Relaxed structures: Cmcm CrB(111) on I-42d CuAlS2(101)

6 cells of CrB(111) on 3 of CuAlS2(101), with [2-1-1] along [1-3-1]; the film is strained by −1.7% and −4.9% in the plane and +1.0% along its normal. The learned potential PET-MAD placed the film on the substrate, for up to three pairs of terminations. DFT then relaxed up to 6 Å on each side of the interface, with the rest of the substrate held and the rest of the film rigid, and the same atoms of each slab alone.

The interface (24 Al, 72 B, 72 Cr, 24 Cu and 48 S atoms), relaxed in r2SCAN+rVV10:
240
Lattice="7.9158 5.8518 0 -7.9158 5.8518 0 0 0 43.2" pbc="T T F"
S 1.328 1.626 6.551
S -1.311 7.478 6.551
S 3.966 7.478 6.551
S -3.97 5.178 7.483
S 1.307 5.178 7.483
S 6.584 5.178 7.483
Al -3.052 3.203 7.709
Al 2.225 3.203 7.709
Al -0.414 9.055 7.709
Al 0.011 0.973 8.189
Al -2.628 6.825 8.189
Al 2.65 6.825 8.189
S -1.227 2.791 8.892
S -3.866 8.643 8.892
S 1.412 8.643 8.892
Cu -5.121 4.574 9.351
Cu 0.156 4.574 9.351
Cu 5.434 4.574 9.351
S -6.626 6.269 10.005
S -1.349 6.269 10.005
S 3.929 6.269 10.005
Cu -2.68 2.208 10.555
Cu 2.597 2.208 10.555
Cu -0.042 8.059 10.555
S -3.945 4.004 11.232
S 1.332 4.004 11.232
S -1.307 9.855 11.232
Al -2.639 5.755 11.779
Al 2.639 5.755 11.779
Al 0 11.607 11.779
S -1.285 1.663 12.368
S -3.923 7.515 12.368
S 1.354 7.515 12.368
Al 0 3.424 12.957
Al -2.639 9.276 12.957
Al 2.639 9.276 12.957
S -6.597 5.169 13.515
S -1.319 5.169 13.515
S 3.958 5.169 13.515
Cu -5.277 6.945 14.134
Cu 0 6.945 14.134
Cu 5.277 6.945 14.134
S 1.285 2.853 14.723
S -1.354 8.705 14.723
S 3.923 8.705 14.723
Cu -2.639 4.614 15.312
Cu 2.639 4.614 15.312
Cu 0 10.466 15.312
S -3.958 6.39 15.932
S 1.319 6.39 15.932
S 6.597 6.39 15.932
Al 0 2.283 16.489
Al -2.639 8.134 16.489
Al 2.639 8.134 16.489
S -1.285 4.043 17.078
S 3.993 4.043 17.078
S 1.354 9.895 17.078
Al -5.277 5.803 17.667
Al 0 5.803 17.667
Al 5.277 5.803 17.667
S 1.319 1.696 18.225
S -1.319 7.548 18.225
S 3.958 7.548 18.225
Cu -2.639 3.472 18.845
Cu 2.639 3.472 18.845
Cu 0 9.324 18.845
S -3.955 5.266 19.403
S 6.597 5.254 19.393
S 1.26 5.211 19.45
Cu 2.692 6.924 20.037
Cu 0.046 1.142 20.072
Cu -2.558 6.971 20.102
S 1.407 8.764 20.508
S -3.92 8.754 20.639
S -1.367 2.868 20.674
Al -5.293 4.734 21.137
Al 5.275 4.702 21.121
Al -0.047 4.63 21.2
S 3.931 6.312 21.852
S -6.564 6.428 21.864
S -1.276 6.375 21.951
Al 0.114 8.155 22.248
Al -2.847 2.328 22.314
Al 2.723 2.263 22.404
S -1.064 10.05 22.685
S -3.892 4.259 22.847
S 1.278 3.965 22.922
S 1.619 7.736 23.78
Cu -2.104 5.47 24.085
S -3.952 7.647 24.231
S -1.873 1.763 24.344
Cu 2.124 5.589 24.271
Cu -2.097 8.969 24.264
Cu 2.302 9.837 24.309
Cu -0.204 11.126 24.506
Cu -0.221 3.536 24.562
B 4.918 7.014 25.846
B 1.042 2.155 25.948
B -2.978 5.063 25.909
B 1.012 9.982 25.88
B 0.992 6.025 25.962
B -2.931 9.034 26.035
Cr -2.345 3.166 26.208
Cr -2.391 7.061 26.191
Cr 1.598 8.037 26.163
Cr 1.625 4.141 26.307
Cr 5.557 5.11 26.318
Cr -6.283 6.082 26.251
B 3.716 4.17 26.436
B -0.238 7.066 26.462
Cr -4.8 8.035 26.502
B 3.734 8.041 26.511
Cr -0.831 1.214 26.563
B -0.191 3.157 26.616
Cr -0.877 5.139 26.578
B -4.172 6.051 26.602
Cr 3.1 6.102 26.617
Cr -0.864 9.024 26.61
B -0.215 10.955 26.569
Cr -4.801 4.144 26.653
B -3.494 3.119 27.946
B -7.455 6.057 27.946
B -3.494 7.038 27.934
B 0.456 8.001 27.915
B 0.441 4.114 27.969
B 4.391 5.08 27.964
Cr 1.068 2.163 28.147
Cr -2.888 5.097 28.149
Cr 1.067 9.963 28.114
Cr 1.059 6.081 28.154
Cr 5.025 7.05 28.15
Cr -2.889 9 28.17
Cr -1.36 3.132 28.525
Cr 2.595 4.102 28.512
Cr 6.551 5.097 28.526
Cr -5.317 6.065 28.528
Cr -1.353 7.048 28.532
Cr 2.603 8.015 28.535
B -0.754 1.187 28.707
B -4.707 4.105 28.722
B -0.765 5.096 28.702
B 3.195 6.064 28.71
B -4.71 8.014 28.694
B -0.747 8.986 28.706
B -0.038 2.161 29.964
B 3.913 3.133 29.967
B -3.995 5.088 29.965
B -0.042 6.064 29.966
B 3.919 7.035 29.965
B -0.035 9.964 29.959
Cr -3.396 3.132 30.122
Cr 0.557 4.112 30.12
Cr 4.515 5.084 30.121
Cr -7.358 6.062 30.112
Cr -3.402 7.036 30.112
Cr 0.561 8.011 30.113
Cr 2.099 2.169 30.55
Cr -1.859 5.095 30.55
Cr 2.099 6.07 30.55
Cr 6.057 7.046 30.55
Cr -1.859 8.996 30.55
Cr 2.099 9.972 30.55
B -1.257 3.142 30.712
B 2.701 4.117 30.712
B 6.659 5.092 30.712
B -5.215 6.068 30.712
B -1.257 7.043 30.712
B 2.701 8.018 30.712
B -0.547 4.111 31.972
B 3.411 5.087 31.972
B 7.369 6.062 31.972
B -4.505 7.037 31.972
B -0.547 8.012 31.972
B 3.411 8.988 31.972
Cr 0.054 2.159 32.135
Cr 4.012 3.134 32.135
Cr -3.904 5.085 32.135
Cr 0.054 6.06 32.135
Cr 4.012 7.035 32.135
Cr 0.054 9.961 32.135
Cr -2.373 3.14 32.545
Cr 1.585 4.116 32.545
Cr 5.543 5.091 32.545
Cr -6.331 6.066 32.545
Cr -2.373 7.042 32.545
Cr 1.585 8.017 32.545
B 2.189 2.166 32.703
B -1.769 5.091 32.703
B 2.189 6.067 32.703
B 6.147 7.042 32.703
B -1.769 8.993 32.703
B 2.189 9.968 32.703
B -1.058 2.161 33.968
B 2.9 3.137 33.968
B -5.016 5.087 33.968
B -1.058 6.063 33.968
B 2.9 7.038 33.968
B -1.058 9.964 33.968
Cr -0.441 4.117 34.137
Cr 3.517 5.092 34.137
Cr 7.475 6.068 34.137
Cr -4.399 7.043 34.137
Cr -0.441 8.018 34.137
Cr 3.517 8.994 34.137
Cr 1.077 2.163 34.505
Cr -2.881 5.089 34.505
Cr 1.077 6.064 34.505
Cr 5.035 7.04 34.505
Cr -2.881 8.99 34.505
Cr 1.077 9.966 34.505
B -2.25 3.162 34.706
B 1.708 4.137 34.706
B 5.666 5.112 34.706
B -6.208 6.088 34.706
B -2.25 7.063 34.706
B 1.708 8.038 34.706
Cr -0.941 2.133 36.064
Cr 3.017 3.108 36.064
Cr -4.899 5.059 36.064
Cr -0.941 6.034 36.064
Cr 3.017 7.009 36.064
Cr -0.941 9.935 36.064
B -1.596 4.082 36.213
B 2.362 5.058 36.213
B 6.32 6.033 36.213
B -5.554 7.008 36.213
B -1.596 7.984 36.213
B 2.362 8.959 36.213
Cr -3.411 3.108 36.372
Cr 0.547 4.084 36.372
Cr 4.505 5.059 36.372
Cr -7.369 6.034 36.372
Cr -3.411 7.01 36.372
Cr 0.547 7.985 36.372
B 1.109 2.172 36.704
B -2.849 5.098 36.704
B 1.109 6.073 36.704
B 5.067 7.048 36.704
B -2.849 8.999 36.704
B 1.109 9.974 36.704

The strained slab of Cmcm CrB(111) alone (72 B and 72 Cr atoms), relaxed in r2SCAN+rVV10:
144
Lattice="7.9158 5.8518 0 -7.9158 5.8518 0 0 0 24" pbc="T T F"
B 1.075 2.146 6.595
B -2.883 5.072 6.595
B 1.075 6.047 6.595
B 5.033 7.022 6.595
B -2.883 8.973 6.595
B 1.075 9.948 6.595
Cr -2.311 3.157 6.971
B -0.187 3.166 7.03
Cr 1.647 4.132 6.971
B 3.771 4.141 7.03
Cr 5.604 5.107 6.971
Cr -6.269 6.083 6.971
B -4.145 6.092 7.03
Cr -2.311 7.058 6.971
B -0.187 7.067 7.03
Cr 1.647 8.033 6.971
B 3.771 8.042 7.03
B -0.187 10.968 7.03
Cr -0.824 1.219 7.247
Cr -4.782 4.145 7.247
Cr -0.824 5.121 7.247
Cr 3.134 6.096 7.247
Cr -4.782 8.046 7.247
Cr -0.824 9.022 7.247
B -3.509 3.116 8.602
B 0.449 4.091 8.602
B 4.407 5.067 8.602
B -7.467 6.042 8.602
B -3.509 7.017 8.602
B 0.449 7.992 8.602
Cr 1.084 2.167 8.827
Cr -2.874 5.093 8.827
Cr 1.084 6.068 8.827
Cr 5.042 7.043 8.827
Cr -2.874 8.994 8.827
Cr 1.084 9.969 8.827
Cr -1.36 3.134 9.162
Cr 2.598 4.109 9.162
Cr 6.556 5.084 9.162
Cr -5.318 6.059 9.162
Cr -1.36 7.035 9.162
Cr 2.598 8.01 9.162
B -0.744 1.183 9.357
B -4.702 4.109 9.357
B -0.744 5.084 9.357
B 3.214 6.059 9.357
B -4.702 8.01 9.357
B -0.744 8.985 9.357
B -0.032 2.156 10.624
B 3.925 3.131 10.624
B -3.99 5.082 10.624
B -0.033 6.057 10.624
B 3.925 7.032 10.624
B -0.032 9.958 10.624
Cr -3.391 3.13 10.769
Cr 0.567 4.106 10.769
Cr 4.525 5.081 10.769
Cr -7.349 6.056 10.769
Cr -3.391 7.032 10.769
Cr 0.567 8.007 10.769
Cr 2.107 2.167 11.209
Cr -1.851 5.093 11.209
Cr 2.107 6.068 11.209
Cr 6.065 7.044 11.209
Cr -1.851 8.994 11.209
Cr 2.107 9.97 11.209
B -1.249 3.14 11.371
B 2.709 4.115 11.371
B 6.667 5.09 11.371
B -5.207 6.066 11.371
B -1.249 7.041 11.371
B 2.709 8.016 11.371
B -0.539 4.109 12.632
B 3.419 5.085 12.632
B 7.377 6.06 12.632
B -4.497 7.035 12.632
B -0.539 8.011 12.632
B 3.419 8.986 12.632
Cr 0.062 2.157 12.794
Cr 4.019 3.132 12.794
Cr -3.896 5.083 12.794
Cr 0.062 6.058 12.794
Cr 4.019 7.034 12.794
Cr 0.062 9.96 12.794
Cr -2.365 3.139 13.204
Cr 1.593 4.114 13.204
Cr 5.55 5.089 13.204
Cr -6.323 6.064 13.204
Cr -2.365 7.04 13.204
Cr 1.593 8.015 13.204
B 2.197 2.164 13.363
B -1.761 5.09 13.363
B 2.197 6.065 13.363
B 6.155 7.04 13.363
B -1.761 8.991 13.363
B 2.197 9.966 13.363
B -1.05 2.159 14.627
B 2.908 3.135 14.627
B -5.008 5.085 14.627
B -1.05 6.061 14.627
B 2.908 7.036 14.627
B -1.05 9.962 14.627
Cr -0.433 4.115 14.796
Cr 3.525 5.09 14.796
Cr 7.482 6.066 14.796
Cr -4.391 7.041 14.796
Cr -0.433 8.016 14.796
Cr 3.525 8.992 14.796
Cr 1.084 2.161 15.164
Cr -2.873 5.087 15.164
Cr 1.084 6.063 15.164
Cr 5.042 7.038 15.164
Cr -2.874 8.989 15.164
Cr 1.084 9.964 15.164
B -2.242 3.16 15.366
B 1.716 4.135 15.366
B 5.673 5.111 15.366
B -6.2 6.086 15.366
B -2.242 7.061 15.366
B 1.716 8.037 15.366
Cr -0.933 2.131 16.724
Cr 3.025 3.106 16.724
Cr -4.891 5.057 16.724
Cr -0.933 6.032 16.724
Cr 3.025 7.008 16.724
Cr -0.933 9.934 16.724
B -1.588 4.081 16.872
B 2.37 5.056 16.872
B 6.328 6.031 16.872
B -5.546 7.006 16.872
B -1.588 7.982 16.872
B 2.37 8.957 16.872
Cr -3.403 3.107 17.031
Cr 0.555 4.082 17.031
Cr 4.513 5.057 17.031
Cr -7.361 6.032 17.031
Cr -3.403 7.008 17.031
Cr 0.555 7.983 17.031
B 1.117 2.17 17.363
B -2.841 5.096 17.363
B 1.117 6.071 17.363
B 5.075 7.046 17.363
B -2.841 8.997 17.363
B 1.117 9.972 17.363

The interface (24 Al, 72 B, 72 Cr, 24 Cu and 48 S atoms), relaxed in r2SCAN+rVV10:
240
Lattice="7.9158 5.8518 0 -7.9158 5.8518 0 0 0 43.2" pbc="T T F"
S -1.652 3.98 6.594
S 3.625 3.98 6.594
S 0.986 9.832 6.594
Cu -0.097 2.683 7.203
Cu -2.736 8.535 7.203
Cu 2.542 8.535 7.203
Cu -5.603 5.254 7.832
Cu -0.326 5.254 7.832
Cu 4.951 5.254 7.832
S 1.429 1.525 8.132
S -1.209 7.377 8.132
S 4.068 7.377 8.132
Al -2.554 3.387 8.536
Al 2.724 3.387 8.536
Al 0.085 9.239 8.536
S -3.888 5.112 9.25
S 1.389 5.112 9.25
S 6.666 5.112 9.25
Al -0.009 1.062 9.831
Al -2.648 6.914 9.831
Al 2.629 6.914 9.831
S -1.331 2.801 10.389
S -3.969 8.653 10.389
S 1.308 8.653 10.389
Cu -5.279 4.571 10.993
Cu -0.001 4.571 10.993
Cu 5.276 4.571 10.993
S -6.631 6.326 11.588
S -1.354 6.326 11.588
S 3.923 6.326 11.588
Cu -2.639 2.234 12.176
Cu 2.639 2.234 12.176
Cu 0 8.086 12.176
S -3.958 4.01 12.796
S 1.319 4.01 12.796
S -1.319 9.862 12.796
Al -2.639 5.755 13.354
Al 2.639 5.755 13.354
Al 0 11.607 13.354
S -1.285 1.663 13.943
S -3.923 7.515 13.943
S 1.354 7.515 13.943
Al 0 3.424 14.531
Al -2.639 9.276 14.531
Al 2.639 9.276 14.531
S -6.597 5.169 15.089
S -1.319 5.169 15.089
S 3.958 5.169 15.089
Cu -5.277 6.945 15.709
Cu 0 6.945 15.709
Cu 5.277 6.945 15.709
S 1.285 2.853 16.298
S -1.354 8.705 16.298
S 3.923 8.705 16.298
Cu -2.639 4.614 16.887
Cu 2.639 4.614 16.887
Cu 0 10.466 16.887
S -3.958 6.39 17.506
S 1.319 6.39 17.506
S 6.597 6.39 17.506
Al 0 2.283 18.064
Al -2.639 8.134 18.064
Al 2.639 8.134 18.064
S -1.285 4.043 18.653
S 3.993 4.043 18.653
S 1.354 9.895 18.653
Al -5.279 5.819 19.221
Al 0.007 5.807 19.243
Al 5.277 5.803 19.239
S 1.305 1.691 19.793
S 3.927 7.513 19.828
S -1.302 7.554 19.832
Cu 2.652 3.437 20.42
Cu -2.688 3.458 20.379
Cu 0.022 9.328 20.445
S -3.886 5.334 20.906
S 1.298 5.213 20.999
S 6.517 5.205 21.021
Cu -0.04 1.14 21.564
Cu 2.711 6.905 21.722
Cu -2.498 7.063 21.767
S -1.405 2.856 22.163
S 1.483 8.811 22.152
S -4.021 8.711 22.253
Al -0.164 4.688 22.634
Al -5.219 4.793 22.627
Al 5.086 4.692 22.699
S -6.619 6.37 23.268
S -0.957 6.595 23.509
S 3.988 6.42 23.583
Al 2.641 2.148 24.082
S -3.537 4.521 24.092
Al 0.479 8.314 24.094
Al -2.536 2.425 24.155
S 0.968 3.771 24.337
S -1.332 9.884 24.32
B -0.899 0.968 25.863
B 3.144 3.819 25.884
B -4.859 5.871 25.916
B 3.082 7.789 25.896
B -0.883 8.721 25.893
B -0.899 4.845 25.97
Cr -0.253 2.882 26.147
Cr -0.34 6.747 26.11
Cr -4.234 3.847 26.2
Cr 3.685 5.809 26.154
Cr -0.286 10.716 26.216
B 1.831 6.745 26.335
Cr -4.242 7.73 26.288
B -6.064 4.798 26.402
B -2.093 3.819 26.518
Cr 1.229 4.768 26.451
Cr -2.772 5.761 26.534
B 5.808 5.821 26.506
B -2.122 7.719 26.465
Cr 1.22 8.684 26.498
Cr -2.716 9.686 26.493
Cr 1.188 0.88 26.56
B 1.885 2.837 26.586
Cr 5.17 7.732 26.594
B 2.512 5.817 27.845
B -1.422 2.891 27.917
B 6.482 4.842 27.896
B -1.434 6.79 27.874
B 2.509 9.721 27.891
B 2.526 1.906 27.956
Cr -0.811 0.929 28.102
Cr 3.147 3.867 28.087
Cr -0.806 4.827 28.102
Cr -4.786 5.787 28.125
Cr 3.131 7.744 28.098
Cr -0.816 8.718 28.096
Cr 0.709 2.884 28.486
Cr -3.245 3.858 28.479
Cr 4.666 5.81 28.474
Cr 0.719 6.77 28.457
Cr -3.229 7.753 28.499
Cr 0.718 10.668 28.502
B 1.326 4.834 28.64
B 1.312 8.722 28.63
B -2.638 9.709 28.645
B -2.632 5.806 28.66
B -6.603 6.775 28.675
B 5.275 7.76 28.664
B 2.036 3.859 29.907
B -1.922 4.831 29.917
B -5.878 5.804 29.93
B 5.99 6.78 29.917
B 2.03 7.754 29.909
B -1.918 8.735 29.914
Cr -1.328 2.878 30.077
Cr 2.633 5.809 30.055
Cr -1.321 6.779 30.066
Cr -5.283 7.76 30.082
Cr 2.631 9.701 30.073
Cr -1.326 10.687 30.057
Cr 0.216 0.921 30.503
Cr 4.174 3.847 30.503
Cr 0.216 4.823 30.503
Cr -3.742 5.798 30.503
Cr 4.174 7.749 30.503
Cr 0.216 8.724 30.503
B 0.818 2.875 30.665
B -3.14 3.85 30.665
B 4.775 5.801 30.665
B 0.817 6.776 30.665
B -3.14 7.751 30.665
B 0.817 10.677 30.665
B 1.528 1.905 31.926
B -2.43 2.881 31.926
B 5.486 4.831 31.926
B 1.528 5.806 31.926
B -2.43 6.782 31.926
B 1.528 9.708 31.926
Cr 2.128 3.857 32.088
Cr -1.829 4.833 32.088
Cr -5.787 5.808 32.088
Cr 6.086 6.783 32.088
Cr 2.128 7.759 32.088
Cr -1.829 8.734 32.088
Cr -0.299 2.876 32.498
Cr -4.256 3.851 32.498
Cr 3.659 5.802 32.498
Cr -0.299 6.777 32.498
Cr -4.256 7.752 32.498
Cr -0.299 10.678 32.498
B 0.306 0.925 32.656
B 4.263 3.851 32.656
B 0.306 4.826 32.656
B -3.652 5.801 32.656
B 4.264 7.752 32.656
B 0.306 8.727 32.656
B 1.017 3.855 33.921
B -2.941 4.83 33.921
B -6.899 5.806 33.921
B 4.975 6.781 33.921
B 1.017 7.756 33.921
B -2.941 8.732 33.921
Cr 1.634 1.899 34.09
Cr -2.324 2.875 34.09
Cr 5.591 4.825 34.09
Cr 1.634 5.801 34.09
Cr -2.324 6.776 34.09
Cr 1.634 9.702 34.09
Cr -0.807 0.927 34.458
Cr 3.151 3.853 34.458
Cr -0.807 4.829 34.458
Cr -4.765 5.804 34.458
Cr 3.151 7.754 34.458
Cr -0.807 8.73 34.458
B -0.175 2.854 34.66
B -4.133 3.83 34.66
B 3.783 5.78 34.66
B -0.175 6.756 34.66
B -4.133 7.731 34.66
B -0.175 10.657 34.66
Cr 1.134 3.884 36.017
Cr -2.824 4.859 36.017
Cr -6.782 5.834 36.017
Cr 5.092 6.809 36.017
Cr 1.134 7.785 36.017
Cr -2.824 8.76 36.017
B 0.479 1.934 36.166
B -3.479 2.909 36.166
B 4.437 4.86 36.166
B 0.479 5.835 36.166
B -3.479 6.811 36.166
B 0.479 9.736 36.166
Cr -1.337 2.908 36.325
Cr 2.621 5.834 36.325
Cr -1.336 6.809 36.325
Cr -5.294 7.785 36.325
Cr 2.621 9.735 36.325
Cr -1.337 10.71 36.325
B -0.774 0.919 36.657
B 3.184 3.845 36.657
B -0.774 4.82 36.657
B -4.732 5.795 36.657
B 3.184 7.746 36.657
B -0.774 8.721 36.657
